Relaxed structures from a DFT study of the Σ11 (77-1)/(-5-57)[1-10] asymmetric tilt grain boundary in rock-salt TiN

They can include metastable forms and reference structures, such as a clean host or a free molecule. Learned potentials proposed many of the starting structures, and made any amorphous part.

One form of the boundary (58 N and 58 Ti atoms), relaxed in r2SCAN:
116
Lattice="2.9926 0 0 -1.4963 14.888 0.0018 0 2.4371 25.6612" pbc="T T T"
Ti 1.496 0 0
N 1.496 2.114 0.113
Ti 1.496 4.228 0.282
N 1.496 6.326 0.545
Ti 1.496 8.419 0.937
N 1.496 10.51 1.224
Ti 1.496 12.612 1.396
N 1.496 14.737 1.477
Ti 0 1.967 1.627
N 0 4.071 1.738
Ti 0 6.151 2.017
N 0 8.275 2.442
Ti 0 10.367 2.748
N 0 12.474 2.888
Ti 0 14.593 2.968
N 1.496 1.826 3.114
Ti 1.496 3.904 3.224
N 1.496 6.018 3.453
Ti 1.496 8.19 3.952
Ti 1.496 12.319 4.259
N 1.496 10.246 4.391
N 1.496 14.453 4.432
Ti 0 1.838 4.565
N 0 3.743 4.594
Ti 0 5.737 4.875
N 0 7.827 5.396
Ti 0 14.705 5.823
Ti 0 9.836 6.109
N 1.496 5.395 6.176
N 0 1.077 6.631
Ti 1.496 7.325 6.885
N 0 13.403 7.194
Ti 0 4.787 7.422
N 1.496 10.775 7.373
Ti 1.496 2.026 7.77
N 0 8.316 7.968
Ti 1.496 14.41 8.197
Ti 0 11.866 8.357
N 1.496 5.787 8.557
N 0 3.184 8.747
Ti 1.496 9.339 8.923
N 0 15.531 9.221
Ti 0 6.797 9.507
N 1.496 12.897 9.592
Ti 1.496 4.202 9.885
N 0 10.382 9.995
Ti 0 1.702 10.279
N 1.496 7.854 10.517
Ti 0 14.005 10.68
N 0 5.278 10.965
Ti 1.496 11.447 11.062
N 1.496 2.73 11.375
Ti 0 8.885 11.573
N 1.496 15.055 11.751
Ti 1.496 6.331 12.052
N 0 12.498 12.135
Ti 0 3.795 12.45
N 1.496 9.945 12.582
Ti 1.496 1.22 12.83
N 0 7.383 13.079
Ti 1.496 13.533 13.211
N 1.496 4.831 13.526
Ti 0 10.998 13.609
N 0 2.273 13.91
Ti 1.496 8.443 14.088
N 0 14.598 14.286
Ti 0 5.881 14.599
N 1.496 12.05 14.696
Ti 1.496 3.324 14.981
N 0 9.474 15.143
Ti 1.496 15.626 15.382
N 1.496 6.946 15.666
Ti 0 13.126 15.776
N 0 4.431 16.069
Ti 1.496 10.531 16.153
N 1.496 1.797 16.44
Ti 0 7.989 16.737
N 1.496 14.145 16.914
N 0 11.541 17.104
Ti 1.496 5.462 17.303
Ti 0 2.918 17.464
N 1.496 9.012 17.693
Ti 0 15.302 17.891
Ti 1.496 12.542 18.239
N 0 6.554 18.288
N 1.496 3.925 18.467
Ti 0 10.003 18.776
N 1.496 16.251 19.03
N 0 11.933 19.485
Ti 1.496 7.492 19.552
Ti 1.496 2.623 19.838
N 1.496 9.502 20.265
Ti 1.496 11.592 20.785
N 1.496 13.585 21.067
Ti 1.496 15.49 21.096
N 0 2.875 21.229
N 0 7.082 21.269
Ti 0 5.009 21.402
Ti 0 9.139 21.709
N 0 11.31 22.208
Ti 0 13.425 22.437
N 0 15.502 22.547
Ti 1.496 2.735 22.693
N 1.496 4.854 22.773
Ti 1.496 6.961 22.913
N 1.496 9.053 23.219
Ti 1.496 11.177 23.644
N 1.496 13.257 23.923
Ti 1.496 15.361 24.034
N 0 2.591 24.183
Ti 0 4.717 24.265
N 0 6.818 24.437
Ti 0 8.91 24.724
N 0 11.002 25.116
Ti 0 13.1 25.379
N 0 15.214 25.548

One form of the boundary (61 N and 61 Ti atoms), relaxed in r2SCAN:
122
Lattice="2.9926 0 0 -1.4963 14.888 0.0003 0 -1.3279 26.9661" pbc="T T T"
Ti -0.748 7.444 0
N -0.748 9.562 0.218
Ti -0.748 11.673 0.456
N -0.748 13.765 0.671
Ti 0.748 0.972 0.833
N 0.748 3.069 1.036
Ti 0.748 5.166 1.258
N 0.748 7.291 1.467
Ti 0.748 9.421 1.693
N 0.748 11.527 1.959
Ti 0.748 13.623 2.179
N 2.244 0.823 2.326
Ti 2.244 2.904 2.525
N 2.244 5.013 2.747
Ti 2.244 7.122 2.928
N -0.748 9.269 3.157
Ti -0.748 11.404 3.472
N -0.748 13.471 3.72
Ti 0.748 0.654 3.883
N 0.748 2.769 4.014
Ti 0.748 4.871 4.243
N 0.748 6.972 4.397
Ti 0.748 9.089 4.612
N 0.748 11.225 4.932
N 2.244 0.531 5.225
Ti 0.748 13.406 5.266
Ti 2.244 2.558 5.515
N 2.244 4.712 5.752
Ti 2.244 6.796 5.885
N -0.748 8.907 5.999
Ti -0.748 11.19 6.451
N 0.748 2.432 6.886
Ti 0.748 4.705 7.291
N 0.748 6.724 7.297
N 0.748 12.605 7.316
Ti 0.748 8.725 7.408
Ti 2.244 1.694 8.157
N -0.748 10.075 8.19
Ti -0.748 13.695 8.474
N 2.244 5.031 8.78
Ti 0.748 11.248 9.026
N 2.244 -0.012 9.445
N 0.748 2.53 9.37
Ti 0.748 6.25 9.566
Ti -0.748 8.865 9.796
N -0.748 12.366 10.025
Ti 2.244 3.624 10.259
Ti 0.748 0.984 10.637
N 0.748 9.871 10.678
N -0.748 7.223 10.917
Ti 0.748 13.435 11.06
N 0.748 4.707 11.273
N 2.244 2.072 11.743
Ti -0.748 10.899 11.686
Ti 0.748 8.286 12.112
N 0.748 -0.464 12.187
Ti 2.244 5.733 12.317
N 0.748 11.956 12.682
Ti 0.748 3.145 12.798
Ti 2.244 0.597 13.225
N -0.748 9.358 13.15
N 0.748 6.78 13.483
Ti -0.748 12.964 13.742
N 2.244 4.202 13.816
Ti 0.748 10.416 14.168
N 0.748 1.605 14.284
Ti -0.748 7.827 14.649
N 0.748 14.025 14.78
Ti 0.748 5.275 14.855
N -0.748 11.489 15.223
Ti 2.244 2.662 15.281
N 0.748 8.854 15.693
Ti 0.748 0.125 15.906
N 2.244 6.338 16.049
N 0.748 3.69 16.288
Ti 0.748 12.577 16.33
Ti -0.748 9.937 16.707
N 2.244 1.195 16.941
Ti 2.244 4.696 17.17
Ti 0.748 7.311 17.4
N -0.748 13.573 17.521
N 0.748 11.031 17.596
Ti 0.748 2.313 17.941
N -0.748 8.53 18.186
Ti 2.244 -0.134 18.492
N 2.244 3.486 18.776
Ti -0.748 11.867 18.809
N 0.748 0.956 19.65
Ti 0.748 4.836 19.558
N 0.748 6.836 19.669
Ti 0.748 8.856 19.675
N 0.748 11.129 20.08
Ti 2.244 2.37 20.516
N 2.244 4.653 20.967
Ti -0.748 6.764 21.081
N -0.748 8.849 21.214
Ti -0.748 11.003 21.452
Ti 0.748 0.155 21.7
N -0.748 13.03 21.741
N 0.748 2.335 22.034
Ti 0.748 4.472 22.354
N 0.748 6.589 22.569
Ti 0.748 8.69 22.723
N 0.748 10.791 22.952
Ti 0.748 12.906 23.083
N 2.244 0.089 23.246
Ti 2.244 2.156 23.494
N 2.244 4.291 23.809
Ti -0.748 6.439 24.038
N -0.748 8.548 24.219
Ti -0.748 10.657 24.441
N -0.748 12.737 24.641
Ti 0.748 -0.063 24.787
N 0.748 2.034 25.007
Ti 0.748 4.139 25.273
N 0.748 6.27 25.499
Ti 0.748 8.395 25.708
N 0.748 10.491 25.931
Ti 0.748 12.589 26.134
N 2.244 -0.204 26.295
Ti 2.244 1.887 26.51
N 2.244 3.999 26.748

One form of the boundary (58 N and 58 Ti atoms), relaxed in r2SCAN:
116
Lattice="2.9926 0 0 -1.4963 14.888 0.0006 0 2.6311 25.4255" pbc="T T T"
Ti 1.496 0 0
N 1.496 2.115 0.064
Ti 1.496 4.207 0.228
N 1.496 6.317 0.527
Ti 1.496 8.425 0.935
N 1.496 10.527 1.281
Ti 1.496 12.622 1.452
N 1.496 14.741 1.486
Ti 0 1.963 1.58
N 0 4.061 1.696
Ti 0 6.135 1.975
N 0 8.279 2.427
Ti 0 10.403 2.802
N 0 12.476 2.977
Ti 0 14.611 2.964
N 1.496 1.826 3.074
Ti 1.496 3.886 3.192
N 1.496 6.001 3.409
Ti 1.496 8.141 3.908
N 1.496 10.22 4.371
N 1.496 14.546 4.358
N 0 3.731 4.541
Ti 1.496 12.385 4.527
Ti 0 1.807 4.563
Ti 0 5.718 4.827
N 0 7.796 5.329
Ti 0 14.562 5.846
Ti 0 9.815 5.961
N 1.496 5.395 6.127
N 0 1.182 6.553
N 1.496 13.239 6.578
Ti 1.496 7.345 6.817
N 1.496 10.755 7.224
Ti 0 4.87 7.391
Ti 1.496 2.123 7.677
Ti 0 12.171 7.717
N 0 8.388 7.876
Ti 1.496 14.631 8.163
N 1.496 5.889 8.491
N 0 3.288 8.67
Ti 1.496 9.498 8.765
N 0 15.664 9.145
Ti 0 6.906 9.433
N 1.496 13.011 9.365
Ti 1.496 4.322 9.825
N 0 10.474 9.847
Ti 0 1.819 10.176
N 1.496 7.944 10.432
Ti 0 14.103 10.534
Ti 1.496 11.57 10.833
N 0 5.379 10.902
N 1.496 2.837 11.296
Ti 0 8.967 11.463
N 1.496 15.156 11.629
Ti 1.496 6.421 11.992
N 0 12.585 11.957
Ti 0 3.911 12.399
N 1.496 10.05 12.425
Ti 1.496 1.316 12.713
N 0 7.471 13.001
Ti 1.496 13.609 13.027
Ti 0 11.1 13.434
N 1.496 4.935 13.469
N 0 2.364 13.797
Ti 1.496 8.553 13.963
N 0 14.683 14.129
N 1.496 12.141 14.523
Ti 0 5.95 14.592
Ti 1.496 3.417 14.891
N 0 9.576 14.994
Ti 1.496 15.701 15.25
N 1.496 7.047 15.579
Ti 0 13.198 15.6
Ti 1.496 10.614 15.992
N 0 4.509 16.061
N 1.496 1.857 16.28
Ti 0 8.022 16.661
N 1.496 14.232 16.755
N 0 11.631 16.935
Ti 0 2.889 17.262
N 1.496 9.132 17.55
Ti 1.496 5.349 17.708
Ti 0 15.397 17.748
Ti 1.496 12.65 18.034
N 0 6.765 18.202
Ti 0 10.175 18.608
N 0 4.281 18.848
N 1.496 16.338 18.873
N 0 12.125 19.298
Ti 1.496 7.705 19.465
Ti 1.496 2.959 19.579
N 1.496 9.724 20.096
Ti 1.496 11.802 20.599
Ti 0 5.135 20.898
N 1.496 13.789 20.884
Ti 1.496 15.713 20.863
N 0 2.974 21.068
N 0 7.301 21.054
Ti 0 9.38 21.517
N 0 11.519 22.016
Ti 0 13.635 22.233
N 1.496 5.044 22.449
N 0 15.694 22.351
Ti 1.496 2.91 22.461
Ti 1.496 7.117 22.623
N 1.496 9.241 22.998
Ti 1.496 11.385 23.451
N 1.496 13.459 23.729
Ti 1.496 15.558 23.845
N 0 2.779 23.939
Ti 0 4.898 23.973
N 0 6.993 24.144
Ti 0 9.095 24.491
N 0 11.203 24.898
Ti 0 13.313 25.198
N 0 15.406 25.361

One form of the boundary (116 N and 116 Ti atoms), relaxed in r2SCAN:
232
Lattice="5.9852 0 0.0001 1.4963 14.888 -0.0022 -2.9931 -0.7129 25.7348" pbc="T T T"
N 0.748 7.444 0
N 3.741 7.444 0
Ti 3.739 9.568 0.244
Ti 6.734 9.564 0.24
N 3.741 11.66 0.467
N 6.733 11.66 0.468
Ti 3.74 13.76 0.639
Ti 6.733 13.762 0.632
N 2.246 0.973 0.844
N 5.236 0.971 0.847
Ti 2.242 3.065 1.039
Ti 5.238 3.058 1.025
N 2.245 5.177 1.233
N 5.237 5.177 1.237
Ti 2.244 7.305 1.463
Ti 5.237 7.311 1.454
N 2.244 9.417 1.742
N 5.237 9.42 1.742
Ti 2.244 11.522 1.972
Ti 5.237 11.522 1.965
N 2.244 13.612 2.134
N 5.238 13.611 2.133
Ti 0.748 0.804 2.33
Ti 3.74 0.805 2.33
N 0.746 2.903 2.538
N 3.743 2.904 2.538
Ti 0.745 5 2.707
Ti 3.744 5.001 2.705
N 0.747 7.162 2.915
N 3.742 7.162 2.915
Ti 0.747 9.311 3.253
Ti 3.742 9.307 3.255
N 0.749 11.373 3.512
N 3.74 11.372 3.508
Ti 3.741 13.444 3.698
Ti 6.734 13.433 3.689
N 2.245 0.654 3.816
N 5.237 0.666 3.824
Ti 2.245 2.741 4.07
Ti 5.238 2.77 4.082
N 2.245 4.859 4.178
N 5.237 4.86 4.168
Ti 2.244 6.999 4.362
Ti 5.238 6.966 4.357
N 2.245 9.131 4.703
N 5.237 9.128 4.703
N 2.239 13.305 5.035
N 5.243 13.304 5.033
Ti 2.246 11.307 5.054
Ti 5.236 11.307 5.054
Ti 0.773 0.464 5.321
Ti 3.716 0.465 5.323
N 0.722 2.605 5.6
N 3.767 2.604 5.599
Ti 0.79 4.697 5.598
Ti 3.7 4.697 5.598
N 0.747 6.813 5.735
N 3.743 6.813 5.735
Ti 0.754 9.117 6.221
Ti 3.735 9.117 6.222
N 2.244 0.278 6.698
N 5.237 0.313 6.71
Ti 2.244 2.66 7.068
N 2.244 4.651 7.106
Ti 2.245 6.653 7.102
Ti 5.238 6.824 7.115
N 2.245 10.458 7.128
N 5.237 10.466 7.125
Ti 5.237 2.305 7.165
N 0.773 7.939 7.97
N 3.717 7.939 7.97
Ti 2.259 14.366 7.954
Ti 5.223 14.363 7.955
Ti 0.749 11.516 8.284
Ti 3.74 11.517 8.283
N 5.236 5.449 8.385
N 0.715 2.811 8.588
N 3.775 2.812 8.587
Ti 2.245 9.054 8.81
Ti 5.237 9.069 8.812
N -0.747 0.289 9.185
N 2.244 0.288 9.194
N 2.244 12.669 9.277
N 5.238 12.67 9.281
Ti 2.245 3.874 9.542
Ti 0.701 6.53 9.496
Ti 3.788 6.53 9.496
Ti 5.237 3.942 9.603
N 0.749 10.151 9.838
N 3.74 10.15 9.838
Ti 0.746 1.349 10.096
Ti 3.743 1.35 10.095
N 2.244 7.593 10.411
N 5.237 7.607 10.41
Ti 0.749 13.648 10.466
Ti 3.741 13.642 10.464
N 0.761 4.94 10.75
N 3.728 4.94 10.75
Ti 2.245 11.216 10.88
Ti 5.236 11.209 10.874
N 2.244 2.433 11.127
N -0.748 2.397 11.157
Ti 0.751 8.627 11.429
Ti 3.738 8.628 11.429
N 0.748 -0.161 11.593
N 3.741 -0.154 11.59
Ti 2.244 6.006 11.809
Ti 5.237 5.999 11.842
N 0.749 12.201 12.011
N 3.74 12.2 12.013
Ti 0.753 3.468 12.19
Ti 3.736 3.467 12.192
N 2.244 9.699 12.439
N 5.237 9.708 12.434
Ti -0.747 0.912 12.687
Ti 2.243 0.913 12.671
N 0.755 7.085 12.867
N 3.734 7.086 12.867
Ti 5.236 13.259 13.048
Ti 2.246 13.258 13.063
N -0.748 4.463 13.301
N 2.245 4.472 13.296
Ti 0.753 10.704 13.542
Ti 3.736 10.703 13.545
N 0.749 1.971 13.722
N 3.74 1.97 13.724
Ti -0.748 8.173 13.893
Ti 2.245 8.165 13.926
N 0.748 14.325 14.145
N 3.741 14.332 14.141
Ti 0.751 5.543 14.306
Ti 3.738 5.544 14.306
N 2.245 11.738 14.608
N 5.237 11.774 14.578
Ti -0.747 2.962 14.86
Ti 2.244 2.955 14.855
N 0.761 9.232 14.985
N 3.728 9.231 14.985
Ti 0.748 0.53 15.271
Ti 3.74 0.523 15.269
N -0.748 6.564 15.324
N 2.245 6.579 15.324
Ti 0.746 12.821 15.639
Ti 3.743 12.822 15.639
N 0.749 4.021 15.897
N 3.74 4.02 15.897
Ti -0.748 10.23 16.131
Ti 0.701 7.641 16.239
Ti 3.788 7.642 16.239
Ti 2.244 10.297 16.193
N -0.749 1.501 16.454
N 2.245 1.503 16.458
N 2.245 13.883 16.541
N 5.236 13.882 16.55
Ti -0.748 5.102 16.923
Ti 2.244 5.117 16.925
N 0.714 11.36 17.147
N 3.774 11.36 17.146
N -0.747 8.722 17.35
Ti 0.749 2.654 17.451
Ti 3.74 2.655 17.451
Ti -0.734 -0.192 17.779
Ti 2.23 -0.195 17.781
N 0.772 6.232 17.765
N 3.716 6.232 17.765
N -0.748 3.705 18.61
N 2.245 3.713 18.607
Ti -0.749 7.347 18.62
Ti 2.244 7.518 18.633
N 2.245 9.52 18.629
Ti -0.748 11.866 18.57
Ti 2.245 11.511 18.667
N -0.748 13.858 19.025
N 2.245 13.893 19.037
Ti 0.754 5.054 19.513
Ti 3.735 5.054 19.514
N 0.746 7.359 19.999
N 3.742 7.358 20
Ti 0.789 9.475 20.137
Ti 3.699 9.474 20.137
N 0.722 11.567 20.136
N 3.767 11.566 20.135
Ti 0.773 13.706 20.412
Ti 3.716 13.707 20.414
N -0.753 0.867 20.702
N 2.25 0.866 20.7
Ti -0.747 2.865 20.681
Ti 2.243 2.864 20.681
N -0.748 5.044 21.032
N 2.244 5.04 21.032
Ti -0.749 7.205 21.378
Ti 2.245 7.172 21.373
N -0.748 9.312 21.567
N 2.244 9.312 21.557
Ti -0.749 11.401 21.652
Ti 2.244 11.43 21.664
N -0.748 13.505 21.911
N 2.244 13.517 21.919
Ti -2.245 0.738 22.046
Ti 0.748 0.727 22.036
N 0.749 2.799 22.227
N 3.74 2.798 22.223
Ti 0.747 4.865 22.479
Ti 3.742 4.86 22.482
N 0.747 7.009 22.82
N 3.742 7.009 22.82
Ti 0.745 9.17 23.03
Ti 3.744 9.171 23.028
N 0.746 11.267 23.197
N 3.743 11.268 23.197
Ti 0.749 13.366 23.405
Ti 3.741 13.367 23.405
N -0.749 0.56 23.602
N 2.245 0.56 23.601
Ti -0.748 2.649 23.769
Ti 2.245 2.649 23.763
N -0.748 4.751 23.993
N 2.245 4.754 23.993
Ti -0.748 6.86 24.28
Ti 2.245 6.866 24.272
N -0.748 8.994 24.497
N 2.244 8.994 24.502
Ti -0.749 11.113 24.709
Ti 2.247 11.106 24.696
N -0.747 13.2 24.887
N 2.244 13.198 24.891
Ti -2.244 0.409 25.102
Ti 0.749 0.411 25.096
N -2.244 2.511 25.267
N 0.748 2.511 25.268
Ti -2.245 4.607 25.495
Ti 0.75 4.603 25.49
